Relaxed structures from a DFT study of P on Si's site at the double Shockley stacking fault (6,2) on (0001) in SiC (P63mc); 4H polytype

They can include metastable forms, forms that only their symmetry keeps from distorting, and reference structures, such as a clean host or a free molecule. Many lattices were held, and may come from another functional. Learned potentials proposed many of the starting structures, and made any amorphous part.

A periodic cell with the fault and a point defect at one site (144 C, 1 P and 143 Si atoms, charge +1), relaxed in r2SCAN:
288
Lattice="9.2277 -5.3276 0 0 10.6552 0 -1.538 0.8879 30.1994" pbc="T T T"
Si 4.615 -2.664 0.01
Si 7.69 -2.664 0.009
Si 0.001 0 0.01
Si 3.077 0 0.009
Si 6.153 0 0.01
Si 1.539 2.663 0.01
Si 4.615 2.663 0.01
Si 7.691 2.664 0.009
Si 0.001 5.327 0.009
Si 3.077 5.327 0.009
Si 6.153 5.327 0.009
Si 1.539 7.991 0.01
C 4.615 -2.664 1.893
C 7.691 -2.664 1.893
C 0.002 0 1.893
C 3.077 0 1.893
C 6.153 0 1.893
C 1.539 2.664 1.893
C 4.615 2.664 1.893
C 7.691 2.664 1.893
C 0.002 5.327 1.892
C 3.077 5.327 1.892
C 6.153 5.328 1.892
C 1.54 7.991 1.893
Si 7.691 -4.44 2.526
Si 3.077 -1.776 2.527
Si 6.153 -1.776 2.526
Si 1.539 0.888 2.527
Si 4.615 0.888 2.527
Si 7.691 0.888 2.526
Si 0.001 3.552 2.526
Si 3.077 3.552 2.526
Si 6.153 3.552 2.526
Si 1.539 6.215 2.526
Si 4.615 6.215 2.526
Si 0.002 8.879 2.526
C 7.691 -4.439 4.418
C 3.077 -1.776 4.418
C 6.153 -1.776 4.418
C 1.539 0.888 4.418
C 4.615 0.888 4.418
C 7.691 0.888 4.418
C 0.001 3.552 4.418
C 3.077 3.552 4.418
C 6.153 3.552 4.418
C 1.539 6.216 4.417
C 4.615 6.216 4.418
C 0.001 8.88 4.418
Si 4.615 -2.663 5.042
Si 7.691 -2.663 5.042
Si 0.001 0 5.042
Si 3.077 0 5.042
Si 6.153 0 5.042
Si 1.539 2.664 5.042
Si 4.615 2.664 5.042
Si 7.691 2.664 5.042
Si 0.001 5.328 5.042
Si 3.077 5.328 5.042
Si 6.153 5.328 5.042
Si 1.539 7.992 5.042
C 4.614 -2.663 6.929
C 7.69 -2.663 6.929
C 0 0.001 6.929
C 3.076 0.001 6.929
C 6.152 0.001 6.929
C 1.538 2.665 6.93
C 4.614 2.665 6.929
C 7.69 2.665 6.929
C 0 5.328 6.929
C 3.076 5.328 6.929
C 6.152 5.329 6.929
C 1.538 7.992 6.929
Si 6.152 -3.551 7.559
Si 1.538 -0.887 7.559
Si 4.614 -0.887 7.559
Si 7.69 -0.887 7.559
Si 0 1.777 7.559
Si 3.076 1.777 7.559
Si 6.152 1.777 7.559
Si 1.538 4.441 7.559
Si 4.614 4.441 7.559
Si 7.69 4.44 7.559
Si 0 7.104 7.559
Si 3.076 7.104 7.559
C 6.151 -3.551 9.454
C 1.538 -0.887 9.455
C 4.614 -0.887 9.454
C 7.689 -0.887 9.454
C 0 1.777 9.455
C 3.076 1.777 9.455
C 6.152 1.777 9.454
C 1.538 4.44 9.454
C 4.614 4.44 9.454
C 7.689 4.44 9.454
C 0 7.104 9.454
C 3.076 7.104 9.454
Si 4.614 -2.663 10.075
Si 7.689 -2.663 10.075
Si 0 0.001 10.075
Si 3.076 0.001 10.075
Si 6.152 0.001 10.075
Si 1.538 2.665 10.075
Si 4.614 2.665 10.075
Si 7.69 2.665 10.075
Si 0 5.328 10.075
Si 3.076 5.328 10.075
Si 6.152 5.328 10.075
Si 1.538 7.992 10.075
C 4.614 -2.664 11.967
C 7.689 -2.663 11.968
C 0 0 11.967
C 3.076 0 11.967
C 6.152 0 11.967
C 1.538 2.664 11.967
C 4.615 2.664 11.968
C 7.69 2.664 11.967
C 0 5.328 11.967
C 3.076 5.327 11.967
C 6.152 5.328 11.967
C 1.538 7.99 11.968
Si 7.689 -4.44 12.588
Si 3.076 -1.776 12.588
Si 6.15 -1.775 12.589
Si 1.538 0.888 12.586
Si 4.614 0.888 12.587
Si 7.69 0.888 12.587
Si 0 3.552 12.587
Si 3.076 3.552 12.587
Si 6.153 3.553 12.589
Si 1.538 6.214 12.589
Si 4.614 6.215 12.587
Si 0 8.879 12.587
C 7.689 -4.44 14.483
C 6.149 -1.775 14.485
C 1.538 0.887 14.481
C 4.615 0.888 14.483
C 7.69 0.887 14.481
C -0.001 3.552 14.483
C 3.077 3.551 14.483
C 6.155 3.553 14.485
C 1.538 6.212 14.485
C 4.614 6.215 14.481
C 0.001 8.878 14.483
C 3.076 8.878 14.483
Si 6.15 -3.552 15.102
Si 4.611 -0.887 15.104
Si 7.688 -0.887 15.102
Si -0.001 1.776 15.096
Si 3.078 1.776 15.096
Si 6.154 1.776 15.102
Si 1.538 4.435 15.104
Si 4.616 4.44 15.102
Si 7.694 4.441 15.104
Si 0 7.101 15.102
Si 3.076 7.101 15.102
Si 1.538 9.765 15.096
C 6.15 -3.551 16.996
C 4.607 -0.885 17.007
C 7.687 -0.888 16.996
C -0.001 1.776 16.994
C 3.079 1.776 16.994
C 6.155 1.777 16.996
C 1.539 4.43 17.007
C 4.618 4.439 16.996
C 7.698 4.443 17.007
C 0.001 7.099 16.996
C 3.076 7.099 16.996
C 1.539 9.764 16.995
Si 7.685 -2.662 17.615
Si 0.011 0.005 17.604
Si 3.066 0.005 17.604
Si 6.151 0.003 17.617
Si 1.539 2.651 17.604
Si 4.62 2.666 17.615
Si 7.694 2.663 17.617
Si -0.002 5.323 17.618
Si 3.079 5.323 17.617
Si 6.154 5.33 17.617
Si 1.538 7.984 17.615
Si 4.61 7.99 17.618
C 4.605 -2.656 19.508
C 7.685 -2.662 19.507
C 0.054 0.03 19.531
C 3.022 0.03 19.531
C 6.14 0.002 19.508
C 1.538 2.601 19.53
C 4.619 2.665 19.507
C 7.699 2.672 19.508
C 0.003 5.315 19.508
C 3.073 5.314 19.508
C 6.164 5.33 19.508
C 1.538 7.985 19.507
Si 7.685 -4.424 20.146
Si 6.145 -1.773 20.139
P 1.538 0.887 20.137
Si 4.619 0.903 20.146
Si 7.69 0.887 20.139
Si -0.016 3.547 20.146
Si 3.092 3.547 20.146
Si 6.158 3.555 20.139
Si 1.538 6.207 20.139
Si 4.614 6.215 20.139
Si 0.012 8.866 20.146
Si 3.064 8.866 20.146
C 6.15 -1.776 22.02
C 1.537 0.887 21.955
C 4.615 0.887 22.021
C 7.689 0.887 22.02
C -0.001 3.552 22.021
C 3.076 3.552 22.021
C 6.152 3.552 22.02
C 1.537 6.214 22.02
C 4.613 6.215 22.02
C 7.688 6.215 22.021
C -0.001 8.878 22.021
C 3.076 8.878 22.021
Si 4.616 -0.89 22.66
Si 7.685 -0.886 22.66
Si -0.015 1.783 22.65
Si 3.09 1.783 22.65
Si 6.155 1.777 22.66
Si 1.538 4.442 22.659
Si 4.617 4.441 22.66
Si 7.687 4.438 22.659
Si -0.001 7.098 22.66
Si 3.076 7.098 22.66
Si 6.147 7.105 22.66
Si 1.537 9.75 22.65
C 6.152 -3.553 24.544
C 1.538 -0.882 24.532
C 4.615 -0.889 24.543
C 7.69 -0.889 24.544
C 0.006 1.771 24.532
C 3.07 1.772 24.532
C 6.151 1.775 24.545
C 1.538 4.44 24.543
C 4.613 4.439 24.544
C 7.689 4.439 24.543
C 0 7.104 24.544
C 3.076 7.103 24.544
Si 3.077 -1.776 25.173
Si 6.153 -1.777 25.177
Si 1.538 0.887 25.175
Si 4.614 0.886 25.173
Si 7.69 0.887 25.177
Si 0.001 3.552 25.173
Si 3.075 3.552 25.173
Si 6.151 3.551 25.177
Si 1.538 6.216 25.176
Si 4.614 6.215 25.177
Si 7.69 6.213 25.173
Si -0.001 8.88 25.173
C 7.692 -4.439 27.052
C 3.075 -1.776 27.052
C 6.152 -1.776 27.056
C 1.539 0.887 27.053
C 4.613 0.888 27.053
C 7.69 0.887 27.056
C 0.001 3.549 27.053
C 3.077 3.549 27.052
C 6.153 3.551 27.056
C 1.538 6.214 27.055
C 4.614 6.215 27.056
C 0.002 8.88 27.052
Si 4.614 -2.664 27.692
Si 7.69 -2.664 27.692
Si 0.001 -0.001 27.692
Si 3.076 -0.001 27.692
Si 6.152 0 27.692
Si 1.539 2.663 27.692
Si 4.615 2.663 27.692
Si 7.691 2.664 27.692
Si 0 5.326 27.692
Si 3.077 5.326 27.692
Si 6.153 5.328 27.692
Si 1.539 7.991 27.692
C 4.614 -2.664 29.58
C 7.691 -2.664 29.58
C 0.001 0 29.579
C 3.077 0 29.579
C 6.152 0 29.58
C 1.539 2.663 29.579
C 4.615 2.663 29.58
C 7.692 2.664 29.58
C 0.001 5.327 29.58
C 3.077 5.327 29.58
C 6.154 5.328 29.58
C 1.539 7.991 29.58

A periodic cell with the fault and a point defect at one site (144 C, 1 P and 143 Si atoms, charge +1), relaxed in r2SCAN:
288
Lattice="9.2277 -5.3276 0 0 10.6552 0 -1.538 0.8879 30.1994" pbc="T T T"
Si 7.685 -2.66 0
Si 6.15 0.004 0.002
Si 9.226 -0.002 0.003
Si 4.619 2.668 0
Si 7.694 2.664 0.003
Si 3.079 5.325 0.003
Si 6.154 5.332 0.003
Si 1.539 7.986 0
Si 4.61 7.992 0.003
C 4.605 -2.654 1.893
C 7.686 -2.661 1.891
C 0.054 0.031 1.912
C 3.023 0.031 1.912
C 6.14 0.003 1.892
C 1.539 2.603 1.912
C 4.62 2.667 1.891
C 7.7 2.673 1.892
C 0.004 5.316 1.893
C 3.073 5.315 1.893
C 6.165 5.331 1.893
C 1.539 7.986 1.892
Si 7.686 -4.423 2.536
Si 6.146 -1.772 2.529
P 1.538 0.889 2.522
Si 4.619 0.905 2.536
Si 7.69 0.888 2.529
Si -0.016 3.548 2.536
Si 3.094 3.547 2.536
Si 6.159 3.556 2.529
Si 1.539 6.208 2.53
Si 4.615 6.216 2.529
Si 0.013 8.867 2.536
Si 3.064 8.867 2.536
C 7.689 -4.438 4.417
C 6.152 -1.776 4.417
C 1.538 0.888 4.351
C 4.616 0.89 4.417
C 7.691 0.888 4.416
C -0.002 3.551 4.417
C 3.08 3.551 4.418
C 6.154 3.552 4.417
C 1.539 6.214 4.418
C 4.615 6.215 4.416
C 0.003 8.877 4.417
C 3.075 8.877 4.417
Si 4.617 -2.666 5.049
Si 3.091 -0.008 5.039
Si 6.156 -0.001 5.049
Si 1.539 2.68 5.039
Si 7.688 2.661 5.049
Si 0 5.331 5.049
Si 3.078 5.331 5.049
Si 6.149 5.326 5.049
Si -0.014 10.647 5.039
Si 7.687 -2.662 5.053
Si 4.619 2.665 5.053
Si 1.539 7.987 5.053
C 4.613 -2.664 6.927
C 7.689 -2.664 6.928
C 0.007 0.004 6.914
C 3.069 0.004 6.915
C 6.151 0.001 6.927
C 1.538 2.655 6.914
C 4.615 2.664 6.929
C 7.691 2.663 6.927
C 0 5.326 6.927
C 3.077 5.326 6.927
C 6.153 5.328 6.927
C 1.538 7.99 6.929
Si 6.151 -3.552 7.567
Si 4.613 -0.888 7.561
Si 7.689 -0.888 7.566
Si -0.001 1.776 7.562
Si 3.077 1.776 7.563
Si 6.153 1.776 7.567
Si 1.538 4.438 7.561
Si 4.615 4.44 7.567
Si 7.691 4.44 7.561
Si 0 7.102 7.566
Si 3.076 7.102 7.567
Si 1.538 9.766 7.563
C 1.538 -0.888 9.448
C 4.612 -0.887 9.448
C 0.001 1.775 9.448
C 3.076 1.775 9.449
C 1.538 4.436 9.447
C 7.692 4.44 9.448
C 6.152 -3.552 9.452
C 7.689 -0.888 9.452
C 6.152 1.776 9.452
C 4.615 4.439 9.452
C 0 7.102 9.452
C 3.076 7.102 9.452
Si 4.613 -2.664 10.082
Si 7.69 -2.664 10.082
Si 0.001 0 10.081
Si 3.075 0 10.082
Si 6.151 0 10.081
Si 1.538 2.662 10.081
Si 4.614 2.663 10.082
Si 7.691 2.663 10.082
Si 0 5.326 10.082
Si 3.076 5.326 10.082
Si 6.153 5.327 10.082
Si 1.538 7.991 10.082
C 4.614 -2.664 11.964
C 7.69 -2.665 11.964
C 0.001 0 11.963
C 3.076 -0.001 11.964
C 6.152 -0.001 11.963
C 1.538 2.663 11.963
C 4.614 2.663 11.964
C 7.69 2.664 11.964
C 0.001 5.327 11.964
C 3.076 5.326 11.964
C 6.153 5.327 11.963
C 1.538 7.991 11.964
Si 7.69 -4.44 12.595
Si 3.076 -1.776 12.595
Si 6.152 -1.777 12.595
Si 1.538 0.887 12.595
Si 4.614 0.887 12.595
Si 7.69 0.887 12.594
Si 0 3.551 12.595
Si 3.076 3.551 12.595
Si 6.152 3.551 12.595
Si 1.538 6.215 12.594
Si 4.614 6.215 12.594
Si 0.001 8.879 12.595
C 7.69 -4.44 14.479
C 3.076 -1.776 14.479
C 6.152 -1.776 14.479
C 1.538 0.888 14.479
C 4.614 0.888 14.479
C 7.69 0.888 14.479
C 0 3.551 14.479
C 3.076 3.551 14.479
C 6.152 3.551 14.479
C 1.538 6.215 14.479
C 4.614 6.215 14.479
C 0 8.879 14.479
Si 6.152 -3.552 15.107
Si 1.538 -0.888 15.108
Si 4.614 -0.888 15.108
Si 7.69 -0.888 15.107
Si 0 1.776 15.108
Si 3.076 1.776 15.108
Si 6.152 1.776 15.107
Si 1.538 4.44 15.108
Si 4.614 4.439 15.107
Si 7.69 4.44 15.108
Si 0 7.103 15.107
Si 3.076 7.103 15.107
C 6.152 -3.552 16.994
C 1.538 -0.888 16.994
C 4.614 -0.888 16.994
C 7.69 -0.888 16.994
C 0 1.776 16.994
C 3.076 1.776 16.994
C 6.152 1.776 16.994
C 1.538 4.44 16.994
C 4.614 4.44 16.994
C 7.69 4.44 16.994
C 0 7.104 16.994
C 3.076 7.104 16.994
Si 4.614 -2.664 17.62
Si 7.69 -2.663 17.621
Si 0 0 17.621
Si 3.076 0 17.621
Si 6.152 0 17.62
Si 1.538 2.664 17.621
Si 4.614 2.664 17.62
Si 7.69 2.664 17.62
Si 0 5.328 17.62
Si 3.076 5.328 17.62
Si 6.152 5.328 17.62
Si 1.538 7.992 17.621
C 4.613 -2.663 19.509
C 7.689 -2.663 19.509
C 0 0.001 19.509
C 3.076 0.001 19.509
C 6.152 0.001 19.509
C 1.538 2.665 19.509
C 4.614 2.665 19.509
C 7.689 2.665 19.509
C 0 5.329 19.509
C 3.076 5.329 19.509
C 6.151 5.329 19.509
C 1.538 7.992 19.509
Si 7.689 -4.438 20.133
Si 3.075 -1.775 20.133
Si 6.151 -1.775 20.133
Si 1.538 0.889 20.133
Si 4.613 0.889 20.133
Si 7.689 0.889 20.133
Si 0 3.553 20.133
Si 3.075 3.553 20.133
Si 6.151 3.553 20.133
Si 1.538 6.217 20.133
Si 4.613 6.217 20.133
Si -0.001 8.881 20.133
C 7.689 -4.438 22.023
C 3.075 -1.774 22.023
C 6.151 -1.774 22.023
C 1.537 0.89 22.023
C 4.613 0.89 22.023
C 7.689 0.89 22.023
C -0.001 3.554 22.023
C 3.075 3.554 22.023
C 6.151 3.554 22.023
C 1.537 6.218 22.023
C 4.613 6.218 22.023
C -0.001 8.881 22.023
Si 6.151 -3.55 22.65
Si 1.537 -0.886 22.65
Si 7.689 -0.886 22.65
Si -0.001 1.778 22.649
Si 3.075 1.778 22.65
Si 1.537 4.442 22.65
Si 7.689 4.441 22.65
Si 4.613 -0.886 22.65
Si 6.151 1.778 22.651
Si 4.613 4.442 22.65
Si -0.001 7.105 22.65
Si 3.075 7.105 22.651
C 6.151 -3.55 24.548
C 1.537 -0.886 24.547
C 4.613 -0.886 24.548
C 7.689 -0.886 24.547
C -0.001 1.778 24.547
C 3.075 1.778 24.548
C 6.151 1.778 24.55
C 1.537 4.442 24.548
C 4.613 4.442 24.548
C 7.689 4.441 24.548
C -0.001 7.105 24.548
C 3.075 7.105 24.55
Si 7.689 -4.438 25.164
Si 3.075 -1.773 25.167
Si 6.151 -1.774 25.165
Si 1.538 0.89 25.164
Si 4.613 0.89 25.167
Si 7.689 0.889 25.167
Si -0.001 3.554 25.164
Si 3.076 3.554 25.165
Si 6.151 3.554 25.167
Si 1.537 6.217 25.167
Si 4.614 6.217 25.167
Si -0.001 8.881 25.165
C 7.69 -4.438 27.058
C 3.075 -1.773 27.061
C 6.151 -1.774 27.059
C 1.537 0.89 27.058
C 4.612 0.89 27.061
C 7.69 0.888 27.062
C 0 3.553 27.058
C 3.076 3.554 27.059
C 6.152 3.555 27.061
C 1.537 6.216 27.062
C 4.615 6.217 27.061
C 0 8.88 27.059
Si 4.613 -2.662 27.684
Si 7.688 -2.662 27.678
Si 0 0 27.678
Si 3.073 0.003 27.686
Si 6.15 0.002 27.684
Si 1.539 2.666 27.678
Si 4.614 2.666 27.684
Si 7.69 2.664 27.684
Si 0 5.326 27.686
Si 3.077 5.33 27.684
Si 6.154 5.331 27.685
Si 1.537 7.992 27.684
C 4.612 -2.661 29.584
C 7.688 -2.662 29.581
C 3.069 0.005 29.594
C 6.149 0.002 29.583
C 1.54 2.666 29.58
C 4.616 2.667 29.583
C 7.691 2.662 29.583
C 0 5.32 29.594
C 3.079 5.329 29.583
C 6.16 5.333 29.593
C 1.537 7.989 29.583
C 0 10.654 29.581
Si -1.528 0.895 30.187
Si 1.529 0.895 30.187
Si 0 3.541 30.186

A periodic cell with the fault and a point defect at one site (144 C, 1 P and 143 Si atoms, charge +1), relaxed in r2SCAN:
288
Lattice="9.2277 -5.3276 0 0 10.6552 0 -1.538 0.8879 30.1994" pbc="T T T"
Si 4.608 -2.66 0.011
Si 7.674 -2.668 0.018
P 0 0 0.009
Si 3.081 0.015 0.018
Si 6.151 0 0.009
Si 1.554 2.66 0.018
Si 4.62 2.667 0.011
Si 7.701 2.652 0.018
Si 0 5.32 0.011
Si 3.076 5.327 0.009
Si 6.147 5.343 0.018
Si 1.527 7.979 0.018
C 0 0 1.827
C 4.614 -2.664 1.892
C 7.69 -2.663 1.892
C 3.077 -0.001 1.892
C 6.152 0 1.891
C 1.539 2.665 1.892
C 4.615 2.664 1.892
C 7.69 2.663 1.892
C 0.001 5.326 1.892
C 3.077 5.327 1.891
C 6.151 5.327 1.892
C 1.539 7.99 1.892
Si 7.676 -4.431 2.522
Si 3.079 -1.778 2.532
Si 6.149 -1.774 2.531
Si 1.553 0.896 2.522
Si 4.618 0.89 2.531
Si 7.69 0.883 2.531
Si 0.001 3.554 2.532
Si 3.08 3.554 2.531
Si 6.15 3.55 2.531
Si 1.539 6.211 2.531
Si 4.611 6.217 2.531
Si 0.001 8.862 2.522
C 7.697 -4.443 4.404
C 3.078 -1.776 4.415
C 6.154 -1.776 4.416
C 1.533 0.884 4.404
C 4.614 0.887 4.416
C 7.691 0.889 4.416
C 0.001 3.553 4.415
C 3.076 3.551 4.416
C 6.152 3.551 4.415
C 1.539 6.216 4.416
C 4.616 6.215 4.416
C 0.001 8.887 4.404
Si 4.616 -2.664 5.048
Si 7.692 -2.663 5.044
Si 0.001 0 5.046
Si 3.077 -0.002 5.044
Si 6.153 0 5.048
Si 1.538 2.665 5.044
Si 4.614 2.663 5.048
Si 7.689 2.665 5.044
Si 0.001 5.329 5.048
Si 3.077 5.328 5.048
Si 6.153 5.326 5.044
Si 1.54 7.992 5.044
C 4.614 -2.663 6.926
C 7.691 -2.665 6.924
C 0.001 0.001 6.923
C 3.075 0.002 6.923
C 6.153 0.001 6.926
C 1.539 2.663 6.923
C 4.615 2.665 6.926
C 7.692 2.665 6.923
C 0.001 5.328 6.926
C 3.077 5.328 6.926
C 6.154 5.329 6.924
C 1.537 7.993 6.923
Si 6.152 -3.551 7.563
Si 1.539 -0.887 7.562
Si 4.614 -0.887 7.563
Si 7.691 -0.888 7.563
Si 0.001 1.776 7.563
Si 3.077 1.777 7.563
Si 6.153 1.777 7.563
Si 1.539 4.44 7.563
Si 4.615 4.441 7.563
Si 7.691 4.44 7.562
Si 0.001 7.104 7.563
Si 3.076 7.104 7.563
C 6.153 -3.551 9.451
C 1.539 -0.887 9.45
C 4.614 -0.887 9.45
C 7.691 -0.888 9.451
C 0.001 1.776 9.45
C 3.077 1.777 9.451
C 6.154 1.777 9.451
C 1.539 4.44 9.451
C 4.616 4.441 9.451
C 7.691 4.441 9.45
C 0.001 7.104 9.451
C 3.076 7.105 9.45
Si 4.615 -2.663 10.08
Si 7.691 -2.663 10.08
Si 0.001 0.001 10.08
Si 3.077 0.001 10.08
Si 6.153 0.001 10.08
Si 1.539 2.664 10.08
Si 4.615 2.665 10.08
Si 7.691 2.665 10.08
Si 0.001 5.328 10.08
Si 3.077 5.328 10.08
Si 6.153 5.328 10.08
Si 1.539 7.992 10.08
C 4.615 -2.663 11.964
C 7.691 -2.663 11.964
C 0.001 0.001 11.964
C 3.077 0.001 11.964
C 6.153 0.001 11.964
C 1.539 2.665 11.964
C 4.615 2.665 11.964
C 7.691 2.665 11.964
C 0.001 5.328 11.964
C 3.077 5.329 11.964
C 6.153 5.328 11.964
C 1.539 7.992 11.964
Si 7.691 -4.439 12.593
Si 3.077 -1.775 12.593
Si 6.153 -1.775 12.593
Si 1.539 0.889 12.593
Si 4.615 0.889 12.593
Si 7.691 0.889 12.593
Si 0.001 3.553 12.593
Si 3.077 3.553 12.593
Si 6.153 3.553 12.593
Si 1.539 6.216 12.593
Si 4.615 6.216 12.593
Si 0.001 8.88 12.593
C 7.691 -4.439 14.48
C 3.077 -1.775 14.48
C 6.153 -1.775 14.48
C 1.539 0.889 14.48
C 4.615 0.889 14.48
C 7.691 0.889 14.48
C 0.001 3.553 14.48
C 3.077 3.553 14.48
C 6.153 3.553 14.48
C 1.539 6.216 14.48
C 4.615 6.216 14.48
C 0.001 8.88 14.48
Si 6.153 -3.551 15.106
Si 1.539 -0.887 15.106
Si 4.615 -0.887 15.106
Si 7.691 -0.887 15.106
Si 0.001 1.777 15.106
Si 3.077 1.777 15.106
Si 6.153 1.777 15.106
Si 1.539 4.441 15.106
Si 4.615 4.441 15.106
Si 7.691 4.441 15.106
Si 0.001 7.104 15.106
Si 3.077 7.104 15.106
C 6.153 -3.551 16.995
C 1.539 -0.887 16.995
C 4.615 -0.887 16.995
C 7.691 -0.887 16.995
C 0.001 1.777 16.995
C 3.077 1.776 16.995
C 6.153 1.777 16.995
C 1.539 4.44 16.995
C 4.615 4.44 16.995
C 7.691 4.44 16.995
C 0.001 7.104 16.995
C 3.077 7.104 16.995
Si 4.615 -2.663 17.619
Si 7.691 -2.663 17.619
Si 0.001 0.001 17.619
Si 3.077 0.001 17.619
Si 6.153 0.001 17.619
Si 1.539 2.665 17.619
Si 4.615 2.664 17.619
Si 7.691 2.665 17.619
Si 0.001 5.329 17.619
Si 3.077 5.328 17.619
Si 6.153 5.328 17.619
Si 1.539 7.992 17.619
C 4.614 -2.663 19.51
C 7.69 -2.663 19.51
C 0 0.001 19.509
C 3.076 0.001 19.51
C 6.152 0.001 19.51
C 1.538 2.665 19.51
C 4.614 2.665 19.51
C 7.69 2.665 19.51
C 0 5.329 19.51
C 3.076 5.328 19.51
C 6.152 5.328 19.51
C 1.538 7.992 19.51
Si 7.69 -4.439 20.131
Si 3.076 -1.775 20.132
Si 6.152 -1.775 20.131
Si 1.538 0.889 20.131
Si 4.614 0.889 20.132
Si 7.689 0.889 20.132
Si 0 3.553 20.131
Si 3.076 3.553 20.132
Si 6.151 3.553 20.131
Si 1.538 6.217 20.132
Si 4.613 6.216 20.131
Si 0 8.88 20.131
C 7.689 -4.439 22.023
C 3.075 -1.775 22.025
C 6.151 -1.775 22.023
C 1.537 0.889 22.023
C 4.613 0.889 22.025
C 7.689 0.889 22.025
C -0.001 3.553 22.023
C 3.075 3.553 22.025
C 6.151 3.553 22.023
C 1.537 6.216 22.025
C 4.613 6.216 22.023
C -0.001 8.88 22.023
Si 6.15 -3.551 22.647
Si 1.537 -0.887 22.649
Si 4.613 -0.887 22.65
Si 7.689 -0.887 22.649
Si 0 1.777 22.647
Si 3.075 1.776 22.65
Si 6.151 1.777 22.65
Si 1.537 4.44 22.65
Si 4.613 4.441 22.649
Si 7.689 4.44 22.647
Si -0.001 7.105 22.65
Si 3.075 7.104 22.65
C 6.15 -3.551 24.546
C 1.537 -0.887 24.548
C 7.689 -0.887 24.549
C -0.001 1.777 24.546
C 4.613 4.44 24.549
C 7.688 4.44 24.546
C -0.001 7.105 24.55
C 4.614 -0.888 24.55
C 3.074 1.776 24.55
C 6.15 1.778 24.55
C 1.536 4.44 24.55
C 3.075 7.103 24.55
Si 7.689 -4.439 25.153
Si 3.075 -1.776 25.165
Si 6.152 -1.776 25.165
Si 1.536 0.888 25.165
Si 4.613 0.888 25.167
Si 7.689 0.889 25.165
Si -0.002 3.552 25.165
Si 3.074 3.552 25.165
Si 6.151 3.554 25.165
Si 1.537 6.216 25.167
Si 4.614 6.215 25.165
Si -0.001 8.881 25.165
C 7.689 -4.44 27.048
C 3.075 -1.776 27.059
C 6.154 -1.779 27.064
C 1.533 0.887 27.064
C 4.613 0.888 27.061
C 7.689 0.888 27.059
C -0.003 3.549 27.064
C 3.075 3.552 27.059
C 6.152 3.556 27.064
C 1.537 6.216 27.061
C 4.617 6.215 27.064
C -0.002 8.883 27.064
Si 4.611 -2.662 27.685
Si 7.689 -2.674 27.671
Si -0.009 0.005 27.671
Si 3.074 0 27.684
Si 6.152 0 27.684
Si 1.539 2.665 27.686
Si 4.613 2.665 27.684
Si 7.689 2.661 27.685
Si -0.002 5.327 27.684
Si 3.076 5.327 27.684
Si 6.16 5.333 27.671
Si 1.537 7.993 27.684
C 4.609 -2.661 29.582
C 7.69 -2.727 29.602
C -0.055 0.031 29.602
C 3.063 0.002 29.58
C 6.156 -0.012 29.581
C 1.542 2.666 29.582
C 4.622 2.674 29.58
C 7.689 2.659 29.582
C -0.005 5.315 29.58
C 3.089 5.33 29.58
C 6.207 5.359 29.602
C 1.53 8.001 29.58
